Relaxed crystal structures

YAl2N3 (Cmc21), relaxed in r2SCAN:
{"group": "Cmc2_1", "cell": {"a": 10.126, "b": 5.737, "c": 5.126}, "sites": [["Y", "4a", 0, 0.1934, 0], ["Al", "8b", 0.1756, 0.3348, 0.4737], ["N", "4a", 0, 0.2114, 0.5281], ["N", "8b", 0.1942, 0.3622, 0.1092]]}

YAlN2 (Fdd2), relaxed in r2SCAN:
{"group": "Fdd2", "cell": {"a": 7.912, "b": 7.271, "c": 7.051}, "sites": [["Y", "8a", 0, 0, 0.04], ["Al", "8a", 0, 0, 0.521], ["N", "16b", 0.2791, 0.9709, 0.1288]]}

YAl3N4 (Pmc21), relaxed in r2SCAN:
{"group": "Pmc2_1", "cell": {"a": 6.776, "b": 5.569, "c": 5.075}, "sites": [["Y", "2a", 0, 0.1974, 0], ["Al", "4c", 0.2739, 0.3365, 0.4755], ["Al", "2b", 0.5, 0.1711, 0.9805], ["N", "2a", 0, 0.2161, 0.533], ["N", "4c", 0.288, 0.3504, 0.1069], ["N", "2b", 0.5, 0.1548, 0.6019]]}

YAl7N8 (Pmc21), relaxed in r2SCAN:
{"group": "Pmc2_1", "cell": {"a": 6.429, "b": 11.088, "c": 5.032}, "sites": [["Y", "2a", 0, 0.094, 0], ["Al", "2b", 0.5, 0.0879, 0.9914], ["Al", "4c", 0.2623, 0.1781, 0.4846], ["Al", "4c", 0.2583, 0.3428, 0.9925], ["Al", "2a", 0, 0.4172, 0.4935], ["Al", "2b", 0.5, 0.4178, 0.4909], ["N", "2a", 0, 0.1059, 0.5445], ["N", "2b", 0.5, 0.0821, 0.6096], ["N", "4c", 0.2831, 0.1843, 0.1145], ["N", "4c", 0.2529, 0.3397, 0.6119], ["N", "2a", 0, 0.4169, 0.1096], ["N", "2b", 0.5, 0.4235, 0.1127]]}

YAl15N16 (P-42m), relaxed in r2SCAN:
{"group": "P-42m", "cell": {"a": 4.429, "c": 17.682}, "sites": [["Y", "1a", 0, 0, 0], ["Al", "1d", 0.5, 0.5, 0], ["Al", "4m", 0, 0.5, 0.1346], ["Al", "2g", 0, 0, 0.2573], ["Al", "2h", 0.5, 0.5, 0.2557], ["Al", "4m", 0, 0.5, 0.3782], ["Al", "1c", 0, 0, 0.5], ["Al", "1b", 0.5, 0.5, 0.5], ["N", "4n", 0.2766, 0.2766, 0.0736], ["N", "4n", 0.2458, 0.2458, 0.8044], ["N", "4n", 0.251, 0.251, 0.3174], ["N", "4n", 0.2498, 0.2498, 0.5609]]}

YAl13N14 (C222), relaxed in r2SCAN:
{"group": "C222", "cell": {"a": 4.438, "b": 30.991, "c": 4.438}, "sites": [["Y", "2a", 0, 0, 0], ["Al", "2c", 0.5, 0, 0.5], ["Al", "4h", 0, 0.0766, 0.5], ["Al", "4g", 0, 0.5766, 0], ["Al", "4g", 0, 0.1465, 0], ["Al", "4h", 0, 0.6456, 0.5], ["Al", "4h", 0, 0.2154, 0.5], ["Al", "4g", 0, 0.7153, 0], ["N", "8l", 0.2766, 0.0419, 0.2766], ["N", "8l", 0.2458, 0.8886, 0.2457], ["N", "8l", 0.251, 0.1807, 0.2511], ["N", "4k", 0.25, 0.25, 0.7504]]}

Y2Al25N27 (Imm2), relaxed in r2SCAN:
{"group": "Imm2", "cell": {"a": 9.399, "b": 9.447, "c": 13.31}, "sites": [["Y", "4c", 0.3288, 0, 0.9972], ["Al", "2a", 0, 0, 0.0038], ["Al", "4d", 0, 0.3336, 0.0007], ["Al", "8e", 0.3336, 0.339, -0.0013], ["Al", "2a", 0, 0, 0.3322], ["Al", "4c", 0.3331, 0, 0.3328], ["Al", "4d", 0, 0.3245, 0.3285], ["Al", "8e", 0.3348, 0.3289, 0.3311], ["Al", "2a", 0, 0, 0.6675], ["Al", "4c", 0.3331, 0, 0.6677], ["Al", "4d", 0, 0.3306, 0.6711], ["Al", "8e", 0.3356, 0.3324, 0.6696], ["N", "4c", 0.1502, 0, 0.0949], ["N", "2b", 0, 0.5, 0.6031], ["N", "8e", 0.1673, 0.3334, 0.0841], ["N", "4d", 0, 0.1663, 0.5839], ["N", "4c", 0.1665, 0, 0.4158], ["N", "2b", 0, 0.5, 0.917], ["N", "8e", 0.3336, 0.1898, 0.9059], ["N", "4d", 0, 0.1658, 0.9179], ["N", "4c", 0.1665, 0, 0.7516], ["N", "2b", 0, 0.5, 0.252], ["N", "8e", 0.1664, 0.3336, 0.7499], ["N", "4d", 0, 0.1647, 0.2489]]}

YAl15N16 (Pmm2), relaxed in r2SCAN:
{"group": "Pmm2", "cell": {"a": 3.126, "b": 6.272, "c": 17.697}, "sites": [["Y", "1a", 0, 0, 1.001], ["Al", "1b", 0, 0.5, -0.0048], ["Al", "2h", 0.5, 0.2587, 0.1343], ["Al", "1a", 0, 0, 0.2533], ["Al", "1b", 0, 0.5, 0.258], ["Al", "2h", 0.5, 0.2485, 0.3774], ["Al", "1a", 0, 0, 0.4991], ["Al", "1b", 0, 0.5, 0.4989], ["Al", "2h", 0.5, 0.2485, 0.6207], ["Al", "1a", 0, 0, 0.7442], ["Al", "1b", 0, 0.5, 0.7405], ["Al", "2h", 0.5, 0.2605, 0.8641], ["N", "1c", 0.5, 0, 0.084], ["N", "1d", 0.5, 0.5, 0.0623], ["N", "2g", 0, 0.2586, 0.1951], ["N", "1c", 0.5, 0, 0.315], ["N", "1d", 0.5, 0.5, 0.3182], ["N", "2g", 0, 0.2491, 0.4382], ["N", "1c", 0.5, 0, 0.5596], ["N", "1d", 0.5, 0.5, 0.5602], ["N", "2g", 0, 0.2473, 0.6816], ["N", "1c", 0.5, 0, 0.8067], ["N", "1d", 0.5, 0.5, 0.7998], ["N", "2g", 0, 0.274, 0.925]]}

Y2Al25N27 (F222), relaxed in r2SCAN:
{"group": "F222", "cell": {"a": 4.434, "b": 13.302, "c": 39.969}, "sites": [["Y", "8f", 0, 0.3386, 0], ["Al", "4a", 0, 0, 0], ["Al", "8g", 0, 0, 0.5611], ["Al", "16k", -0.0039, 0.1639, 0.0618], ["Al", "8g", 0, 0, 0.1156], ["Al", "16k", 0.0009, 0.3329, 0.1155], ["Al", "8g", 0, 0, 0.6692], ["Al", "16k", -0.0004, 0.1667, 0.1694], ["Al", "8g", 0, 0, 0.2231], ["Al", "16k", 0.0001, 0.3334, 0.2231], ["N", "16k", 0.2209, 0.0735, 0.0334], ["N", "8h", 0.25, 0.25, 0.5369], ["N", "16k", 0.745, 0.0826, 0.0889], ["N", "8h", 0.25, 0.25, 0.0881], ["N", "16k", 0.249, 0.0837, 0.1424], ["N", "8h", 0.25, 0.25, 0.6424], ["N", "16k", 0.7497, 0.0833, 0.1962], ["N", "8h", 0.25, 0.25, 0.1962], ["N", "8i", 0.25, 0.0833, 0.25], ["N", "4d", 0.25, 0.25, 0.75]]}

Y2Al25N27 (P3m1), relaxed in r2SCAN:
{"group": "P3m1", "cell": {"a": 3.135, "c": 68.355}, "sites": [["Y", "1b", "1/3", "2/3", 0.9256], ["Y", "1a", 0, 0, 0.9706], ["Al", "1c", "2/3", "1/3", 0.0099], ["Al", "1b", "1/3", "2/3", 0.0461], ["Al", "1a", 0, 0, 0.0828], ["Al", "1b", "1/3", "2/3", 0.1192], ["Al", "1a", 0, 0, 0.1555], ["Al", "1b", "1/3", "2/3", 0.1919], ["Al", "1a", 0, 0, 0.2282], ["Al", "1b", "1/3", "2/3", 0.2646], ["Al", "1a", 0, 0, 0.3009], ["Al", "1b", "1/3", "2/3", 0.3373], ["Al", "1a", 0, 0, 0.3736], ["Al", "1b", "1/3", "2/3", 0.41], ["Al", "1a", 0, 0, 0.4463], ["Al", "1b", "1/3", "2/3", 0.4827], ["Al", "1a", 0, 0, 0.519], ["Al", "1b", "1/3", "2/3", 0.5553], ["Al", "1a", 0, 0, 0.5917], ["Al", "1b", "1/3", "2/3", 0.628], ["Al", "1a", 0, 0, 0.6644], ["Al", "1b", "1/3", "2/3", 0.7007], ["Al", "1a", 0, 0, 0.7371], ["Al", "1b", "1/3", "2/3", 0.7734], ["Al", "1a", 0, 0, 0.8098], ["Al", "1b", "1/3", "2/3", 0.8461], ["Al", "1a", 0, 0, 0.8824], ["N", "1b", "1/3", "2/3", 0.0003], ["N", "1c", "2/3", "1/3", 0.0375], ["N", "1b", "1/3", "2/3", 0.074], ["N", "1a", 0, 0, 0.1105], ["N", "1b", "1/3", "2/3", 0.1468], ["N", "1a", 0, 0, 0.1832], ["N", "1b", "1/3", "2/3", 0.2195], ["N", "1a", 0, 0, 0.2559], ["N", "1b", "1/3", "2/3", 0.2922], ["N", "1a", 0, 0, 0.3286], ["N", "1b", "1/3", "2/3", 0.3649], ["N", "1a", 0, 0, 0.4013], ["N", "1b", "1/3", "2/3", 0.4376], ["N", "1a", 0, 0, 0.474], ["N", "1b", "1/3", "2/3", 0.5103], ["N", "1a", 0, 0, 0.5467], ["N", "1b", "1/3", "2/3", 0.583], ["N", "1a", 0, 0, 0.6193], ["N", "1b", "1/3", "2/3", 0.6557], ["N", "1a", 0, 0, 0.692], ["N", "1b", "1/3", "2/3", 0.7284], ["N", "1a", 0, 0, 0.7647], ["N", "1b", "1/3", "2/3", 0.8011], ["N", "1a", 0, 0, 0.8374], ["N", "1b", "1/3", "2/3", 0.8738], ["N", "1a", 0, 0, 0.9097], ["N", "1c", "2/3", "1/3", 0.9537]]}

Y2Al25N27 (I-4m2), relaxed in r2SCAN:
{"group": "I-4m2", "cell": {"a": 3.133, "c": 119.899}, "sites": [["Y", "4f", 0, 0.5, 0.0127], ["Al", "4f", 0, 0.5, 0.5346], ["Al", "4f", 0, 0.5, 0.0526], ["Al", "4f", 0, 0.5, 0.5705], ["Al", "4f", 0, 0.5, 0.0885], ["Al", "4f", 0, 0.5, 0.6064], ["Al", "4f", 0, 0.5, 0.1244], ["Al", "4f", 0, 0.5, 0.6423], ["Al", "4f", 0, 0.5, 0.1603], ["Al", "4f", 0, 0.5, 0.6782], ["Al", "4f", 0, 0.5, 0.1962], ["Al", "4f", 0, 0.5, 0.7141], ["Al", "4f", 0, 0.5, 0.2321], ["Al", "2d", 0, 0.5, 0.75], ["N", "2a", 0, 0, 0], ["N", "4e", 0, 0, 0.5255], ["N", "4e", 0, 0, 0.0436], ["N", "4e", 0, 0, 0.5615], ["N", "4e", 0, 0, 0.0795], ["N", "4e", 0, 0, 0.5974], ["N", "4e", 0, 0, 0.1154], ["N", "4e", 0, 0, 0.6333], ["N", "4e", 0, 0, 0.1513], ["N", "4e", 0, 0, 0.6692], ["N", "4e", 0, 0, 0.1872], ["N", "4e", 0, 0, 0.7051], ["N", "4e", 0, 0, 0.2231], ["N", "4e", 0, 0, 0.741]]}
